Relaxed point defects in Hf5N6Na2 (R-3m)

Each is one defect in a periodic cell, named by the atoms that it adds and removes. Nearby atoms may have rearranged, and its site needn't be the most stable one. Unless it was free, the lattice is the bulk crystal's, which may come from another functional.

One interstitial He atom (HeHf35N42Na14, net moment 0.7 μB), relaxed in r2SCAN with the lattice free:
92
Lattice="-8.0601 -2.7921 0 6.4481 -5.5842 0 -19.3443 3.7228 19.4675" pbc="T T T"
N -1.612 -6.517 1.295
N 1.613 -6.519 1.295
N -6.447 -3.727 1.295
N -3.224 -3.725 1.295
N 0.002 -3.724 1.295
N 3.226 -3.725 1.295
N -1.611 -0.933 1.294
Hf -3.223 -7.451 2.56
Hf -4.835 -4.656 2.559
Hf -1.61 -4.658 2.558
Hf 1.611 -4.656 2.558
Hf -6.446 -1.862 2.558
Hf -3.22 -1.863 2.56
Hf -0.001 -1.862 2.56
N -6.447 -5.586 3.885
N -3.224 -5.588 3.885
N 0.001 -5.587 3.884
N -8.06 -2.797 3.886
N -4.834 -2.795 3.885
N -1.613 -2.793 3.886
N -3.221 -0.002 3.886
Hf -4.833 -6.516 5.295
Hf -9.671 -3.725 5.308
Hf -6.447 -3.728 5.295
Hf -3.225 -3.724 5.295
Hf 0.003 -3.724 5.29
Hf -8.061 -0.932 5.29
Hf -4.835 -0.935 5.29
N -8.058 -4.657 6.314
N -4.835 -4.656 6.307
N -1.611 -4.661 6.3
N -12.899 -1.862 6.3
N -9.671 -1.863 6.314
N -6.443 -1.862 6.3
N -3.224 -1.865 6.314
Na -9.669 -5.722 7.995
Na -6.454 -5.569 8.031
Na -4.816 -2.798 8.031
Na -11.401 -2.729 7.995
Na -7.943 -2.726 7.995
Na -9.683 -0.018 8.031
Na -6.447 -0.003 8.027
He -9.671 -3.725 8.483
Na -14.51 -4.66 11.405
Na -11.304 -4.667 11.439
Na -16.121 -1.86 11.405
Na -12.891 -1.865 11.405
Na -9.67 -1.84 11.439
Na -14.487 0.915 11.439
Na -11.283 0.928 11.404
N -17.731 -2.794 13.138
N -14.507 -2.795 13.134
N -11.283 -2.795 13.139
N -8.059 -2.795 13.139
N -19.344 -0.003 13.138
N -16.119 -0.003 13.139
N -12.894 -0.003 13.138
Hf -16.118 -3.725 14.143
Hf -12.895 -3.725 14.143
Hf -20.954 -0.933 14.145
Hf -17.731 -0.935 14.145
Hf -14.507 -0.934 14.143
Hf -11.284 -0.933 14.145
Hf -16.119 1.859 14.144
N -17.731 -4.656 15.558
N -19.343 -1.864 15.558
N -16.118 -1.865 15.558
N -12.897 -1.864 15.558
N -20.955 0.929 15.558
N -17.732 0.928 15.558
N -14.507 0.927 15.558
Hf -20.954 -2.795 16.884
Hf -17.732 -2.794 16.884
Hf -14.507 -2.795 16.882
Hf -22.569 -0.004 16.884
Hf -19.344 -0.004 16.884
Hf -16.119 -0.001 16.884
Hf -17.729 2.788 16.884
N -19.344 -3.726 18.147
N -24.179 -0.933 18.149
N -20.955 -0.933 18.147
N -17.731 -0.934 18.147
N -14.507 -0.935 18.146
N -22.566 1.859 18.146
N -19.345 1.86 18.146
Hf -22.567 -1.864 19.452
Hf -19.343 -1.864 19.454
Hf -16.12 -1.864 19.457
Hf -12.895 -1.863 19.457
Hf -24.18 0.928 19.452
Hf -20.955 0.927 19.457
Hf -17.731 0.928 19.452
